Relaxed structures: amorphous Fe42Co35B15C8

A learned potential made each cell by melting and quenching, and DFT then relaxed it at 0 K.

A cell of the glass, with its volume free (15 B, 8 C, 35 Co and 42 Fe atoms), relaxed in r2SCAN:
100
Lattice="10.0163 0 0 0 10.0163 0 0 0 10.0163" pbc="T T T"
B 1.99 1.252 0.017
Co 9.775 2.14 0.097
B 5.56 2.995 0.056
Co 8.576 4.291 0.163
Fe 1.907 6.486 0.217
Co 0.15 8.246 0.228
Co 4.291 7.206 0.301
C 4.592 9.191 0.461
B 8.279 8.221 0.909
Co 6.014 4.655 1.126
Co 8.657 0.21 1.203
Fe 0.82 4.406 1.249
Fe 6.26 0.368 1.392
Fe 3.382 4.671 1.422
Fe 0.952 0.24 1.463
Co 7.307 2.667 1.525
Fe 9.436 6.422 1.599
Fe 3.508 0.433 1.725
C 3.242 6.593 1.714
Fe 6.967 6.735 1.717
Co 2.054 2.38 1.928
Fe 4.722 2.52 1.891
Fe 2.514 8.307 2.258
Fe 5.103 8.534 2.323
Co 8.356 4.563 2.446
Fe 9.646 2.318 2.495
C 6.126 1.67 2.746
Co 0.18 8.317 2.681
B 5.065 4.268 2.787
C 1.927 4.138 2.898
Fe 7.593 8.791 2.904
Co 4.628 6.191 2.975
Fe 2.018 6.083 3.13
B 9.425 0.132 3.21
Co 7.744 1.186 3.421
C 6.246 7.175 3.49
B 3.508 9.531 3.689
Fe 1.495 0.31 3.842
Co 0.114 4.951 3.844
Fe 6.635 5.016 3.875
Co 3.391 1.647 3.991
Co 3.541 4.102 3.982
Fe 8.343 6.855 4.007
Fe 5.499 0.287 4.091
Co 5.873 2.828 4.186
Co 1.295 2.891 4.226
Co 4.607 8.049 4.527
Fe 8.468 3.222 4.556
B 3.773 6.176 4.779
Fe 2.187 7.964 4.811
Fe 9.773 8.606 4.912
Co 9.548 1.2 5.042
Co 7.645 9.603 5.229
B 7.283 1.627 5.349
Fe 6.093 6.627 5.525
B 2.748 3.144 5.614
Fe 2.17 5.245 5.586
Co 8.337 5.242 5.595
C 1.06 9.782 5.733
Co 3.645 9.825 5.838
Co 0.255 6.486 5.881
Fe 4.501 2.087 5.99
Co 1.621 1.458 6.33
Fe 0.487 3.742 6.34
Fe 4.735 4.734 6.454
Co 5.754 8.819 6.51
Co 7.001 3.354 6.585
Co 3.652 7.105 6.655
Fe 8.063 7.476 6.825
Co 9.459 9.829 6.948
B 6.983 5.508 7.055
Fe 6.737 0.96 7.242
Co 1.859 8.774 7.215
C 7.551 9.283 7.151
C 4.826 0.587 7.396
Fe 9.09 2.226 7.637
Co 2.723 3.484 7.564
Fe 9.021 5.189 7.793
Fe 1.79 5.838 7.851
Co 5.752 6.806 8.037
Fe 3.044 1 8.142
Fe 5.14 2.718 8.109
Co 0.103 7.531 8.073
Fe 4.366 8.858 8.341
B 1.287 2.103 8.353
B 3.074 7.287 8.63
Fe 6.688 4.471 8.778
Co 0.591 0.208 8.919
Fe 0.662 3.943 8.933
Fe 4.318 5.043 8.989
Co 8.236 9.416 8.963
Fe 7.401 1.85 9.366
Fe 8.069 6.766 9.353
Co 4.996 0.867 9.545
B 2.427 4.565 9.53
B 9.985 5.88 9.608
Fe 2.56 9.139 9.814
Fe 3.324 2.761 9.858
B 6.044 6.227 9.914
Fe 6.351 8.413 9.948

A cell of the glass, with its volume free (15 B, 8 C, 35 Co and 42 Fe atoms), relaxed in r2SCAN:
100
Lattice="9.9931 0 0 0 9.9931 0 0 0 9.9931" pbc="T T T"
Co 9.103 5.889 0.139
Co 5.323 6.979 0.168
Fe 6.708 1.075 0.299
Co 3.114 5.405 0.522
Co 6.328 3.328 0.672
C 4.811 0.66 0.758
C 9.751 4.056 0.764
Co 0.36 0.331 0.916
Fe 2.89 0.905 0.875
B 5.297 5.058 0.983
Co 2.928 7.809 0.971
C 6.842 7.901 1.146
Co 8.161 9.391 1.102
Fe 8.912 2.147 1.287
Fe 1.348 2.971 1.313
B 8.376 7.4 1.361
Co 0.41 7.909 1.396
Co 3.954 3.474 1.483
Fe 5.438 9.115 1.655
Fe 1.004 5.651 1.762
Fe 8.26 4.352 1.905
Co 6.878 6.144 1.913
C 7.032 2.504 2.23
Fe 4.412 6.209 2.446
Fe 5.112 1.658 2.494
C 3.997 8.06 2.508
Co 1.558 9.735 2.816
Fe 7.494 0.743 2.985
Fe 5.859 4.042 3.043
Co 9.347 9.198 3.125
Co 0.119 1.485 3.184
Co 2.687 2.142 3.151
Fe 2.752 4.692 3.227
Co 3.726 9.773 3.228
Co 0.38 3.88 3.279
Co 2.267 7.548 3.299
Co 7.107 8.248 3.27
Fe 9.087 6.675 3.428
B 6.1 6.179 3.734
B 5.728 9.932 3.666
B 7.588 5.163 3.831
Fe 8.102 2.961 3.87
Fe 4.848 7.96 4.395
Co 1.066 5.976 4.523
Fe 4.124 3.115 4.796
Co 4.526 5.602 4.843
B 8.587 8.37 4.833
B 2.725 9.042 4.809
Co 6.276 1.845 4.873
B 0.005 2.604 4.929
Fe 1.71 1.069 5.05
Co 0.707 8.655 5.13
Fe 8.985 0.791 5.173
Fe 9.146 4.578 5.257
C 2.7 5.258 5.272
Fe 4.381 0.58 5.364
Co 1.688 3.621 5.397
Fe 7.073 6.849 5.43
Fe 6.834 9.506 5.365
Co 6.512 4.396 5.473
Co 2.896 7.166 5.862
Fe 9.37 6.798 6.078
Fe 7.693 2.609 6.708
Fe 5.171 8.59 6.848
Co 3.522 4.596 6.853
Co 8.548 8.898 6.887
Fe 2.843 9.373 6.905
C 8.406 0.8 7.002
Fe 2.832 2.028 6.971
Co 5.203 2.71 6.952
Fe 1.225 5.544 6.982
Co 0.059 2.711 7.061
Fe 0.589 0.329 7.217
Co 5.469 6.021 7.166
Fe 1.013 7.901 7.416
B 4.392 0.675 7.526
B 1.787 3.669 7.536
Co 8.637 4.865 7.491
Co 6.462 0.67 7.603
B 6.546 4.311 7.553
Fe 7.528 6.964 7.947
B 9.665 6.418 8.233
Fe 3.455 7.009 8.334
C 5.485 7.503 8.388
B 2.855 0.819 8.616
B 6.439 2.839 8.634
B 2.575 5.059 8.576
Fe 8.73 0.743 8.908
Fe 4.759 4.415 8.96
Co 0.94 1.718 9.145
Co 0.716 4.326 9.13
Fe 4.707 1.838 9.25
Fe 8.498 3.246 9.18
Fe 6.805 8.821 9.199
Fe 4.363 9.29 9.227
Fe 2.798 3.062 9.269
Fe 9.323 8.318 9.259
Co 1.346 6.677 9.424
Fe 1.791 9.145 9.356
Fe 6.927 5.236 9.474

A cell of the glass, with its volume free (15 B, 8 C, 35 Co and 42 Fe atoms), relaxed in r2SCAN:
100
Lattice="10.0153 0 0 0 10.0153 0 0 0 10.0153" pbc="T T T"
Fe 1.912 7.09 0.028
Co 5.463 5.259 0.106
Fe 7.397 9.946 0.131
B 3.309 5.526 0.265
Fe 1.511 9.544 0.466
Co 4.478 7.32 0.622
Fe 5.986 2.278 0.732
Fe 9.481 6.255 0.719
Co 1.635 4.573 0.833
Co 4.691 9.768 1.079
C 2.395 2.889 1.174
B 9.338 9.843 1.363
Fe 8.313 1.826 1.746
Co 2.894 1.171 1.808
Co 0.674 2.295 1.778
B 7.284 3.693 1.818
Co 9.256 4.201 1.813
Co 7.226 5.826 1.756
Co 8.015 8.184 1.831
C 5.401 6.14 1.92
Co 0.301 8.126 2.036
Fe 2.979 8.422 2.233
Co 5.358 4.15 2.337
Fe 3.536 5.973 2.414
Fe 6.589 0.143 2.481
Co 1.183 6.099 2.565
B 6.519 2.445 2.775
Co 5.639 7.877 2.811
Fe 2.962 3.573 2.917
Fe 1.071 0.055 2.996
C 4.535 9.561 2.98
Co 4.739 1.537 3.177
Fe 8.856 6.018 3.374
Fe 8.753 9.974 3.447
Co 0.75 4.108 3.619
Fe 7.877 3.816 3.899
B 7.276 8.46 3.856
Fe 9.618 2.093 4.035
Fe 6.213 5.683 4
B 5.644 3.247 4.114
B 2.369 5.488 4.211
Co 1.967 1.857 4.304
Fe 1.676 7.696 4.25
Fe 3.153 9.787 4.412
Co 9.171 7.882 4.535
Fe 6.998 1.603 4.6
Co 4.203 4.654 4.637
Fe 4.09 7.249 4.554
Fe 5.509 9.572 4.875
B 9.809 3.786 5.336
Fe 0.497 5.864 5.329
Fe 4.218 2.243 5.376
Co 0.461 9.784 5.378
B 8.884 0.99 5.563
Fe 6.633 7.337 5.592
Co 2.066 3.872 5.665
Co 7.719 9.467 5.675
C 0.536 7.837 5.945
Co 6.28 3.955 5.952
Fe 8.189 5.415 5.957
B 2.174 0.731 6.071
B 5.037 5.85 6.067
Fe 2.8 6.074 6.266
Co 0.512 2.011 6.417
Fe 8.263 2.78 6.425
Fe 2.229 8.616 6.543
Fe 4.111 0.181 6.844
Co 6.294 1.321 6.844
Fe 4.6 7.794 6.847
Fe 8.804 7.766 7.039
Co 4.174 4.169 7.062
Co 0.089 4.353 7.244
Co 2.769 2.179 7.371
C 4.678 2.227 7.447
Fe 8.829 0.296 7.614
Co 6.335 5.892 7.714
Co 0.934 6.802 7.678
Fe 6.512 9.045 7.727
B 7.758 4.247 7.795
C 2.718 7.435 7.937
Co 1.272 0.236 7.963
C 1.069 2.625 8.132
Co 5.902 3.413 8.41
Fe 2.159 4.371 8.419
Co 8.767 5.914 8.472
Fe 3.906 6.072 8.481
B 5.388 7.425 8.754
Fe 7.71 2.074 8.873
Co 3.556 8.848 8.943
Fe 4.896 1.028 9.017
B 0.59 5.475 9.166
Fe 9.819 3.493 9.489
Co 9.419 8.473 9.532
B 5.624 8.884 9.632
Fe 9.742 1.067 9.744
Co 2.028 1.916 9.67
Fe 7.23 7.254 9.731
C 3.246 0.467 9.943
Fe 7.604 4.378 9.916
Fe 3.896 3.5 9.981

A cell of the glass, with its volume free (15 B, 8 C, 35 Co and 42 Fe atoms), relaxed in r2SCAN:
100
Lattice="10.0309 0 0 0 10.0309 0 0 0 10.0309" pbc="T T T"
C 7.475 0.805 0.04
B 4.111 5.392 0.049
Fe 4.581 7.576 0.13
Co 1.739 1.008 0.442
Fe 9.928 7.552 0.431
Co 8.3 9.398 0.743
Fe 3.033 3.586 0.844
Fe 7.712 3.391 1.01
B 0.214 9.826 1.048
B 4.59 2.086 1.139
Fe 2.056 8.598 1.144
Co 4.009 0.118 1.249
C 1.425 6.657 1.209
Fe 6.054 5.707 1.281
Fe 0.311 3.177 1.364
Fe 6.404 1.096 1.656
Fe 3.197 6.141 1.656
C 7.977 5.164 1.828
Co 6.044 8.585 1.751
Fe 7.938 7.185 1.983
B 3.987 8.255 1.992
B 1.983 2.334 2.078
Fe 9.921 5.674 2.22
Fe 5.306 3.577 2.384
Co 8.958 1.301 2.546
Co 9.718 8.563 2.641
B 7.699 9.552 2.661
Fe 1.337 0.433 2.781
B 7.23 2.575 2.852
Fe 3.63 1.724 3.065
Co 2.789 4.148 3.214
Fe 8.807 3.85 3.285
Fe 1.603 6.964 3.314
Fe 4.985 7.088 3.276
Co 2.963 9.009 3.547
Fe 7.088 5.597 3.565
C 3.351 5.957 3.559
Fe 5.121 9.764 3.632
Co 1.009 2.688 3.796
Co 7.172 8.175 4.022
Fe 7.047 1.025 4.18
C 4.439 3.178 4.16
Fe 9.151 6.842 4.407
Co 6.447 3.306 4.538
Co 8.929 9.703 4.497
B 0.48 0.944 4.65
Co 4.605 5.035 4.637
C 5.331 8.326 4.855
Co 1.061 8.776 4.88
Co 0.481 4.706 4.964
Co 8.949 2.203 5.076
Co 2.414 0.855 5.157
C 6.445 5.055 5.228
Co 4.888 1.572 5.266
Fe 2.984 6.89 5.306
Fe 3.188 3.449 5.725
B 0.874 6.925 5.691
Fe 6.177 6.885 5.789
Fe 8.205 4.41 5.94
Co 6.525 9.5 5.939
Fe 3.903 9.139 6.108
B 8.209 0.571 6.194
Fe 1.003 2.722 6.367
C 3.776 5.311 6.422
B 9.598 6.024 6.365
Co 0.145 0.3 6.542
Fe 8.793 8.283 6.516
Co 6.925 2.058 6.612
B 3.505 1.485 6.711
Fe 5.592 4.761 6.852
Fe 1.793 5.407 7.002
Co 1.824 8.258 7.125
Co 4.008 6.885 7.549
Fe 5.217 0.476 7.619
Co 4.882 2.785 7.58
Co 7.866 6.317 7.608
Fe 9.092 2.117 7.707
B 2.769 2.784 7.692
Fe 1.974 0.766 7.838
Co 9.741 4.528 7.771
Fe 5.935 8.166 7.883
Fe 0.188 6.871 8.178
Fe 7.862 9.984 8.203
Fe 7.437 3.962 8.39
Co 3.476 4.569 8.373
B 8.675 8.087 8.692
Fe 5.835 5.776 8.917
Co 3.365 9.204 8.878
Fe 0.35 9.429 8.927
Co 1.283 2.888 8.981
Co 6.575 1.978 9.063
Fe 3.777 1.684 9.308
Fe 2.348 6.982 9.291
B 9.392 3.529 9.496
Co 5.83 9.726 9.739
Co 7.152 7.554 9.789
Fe 1.059 5.075 9.946
Co 9.236 1.498 9.991
Co 5.306 3.662 9.972
Co 8.581 5.448 9.98
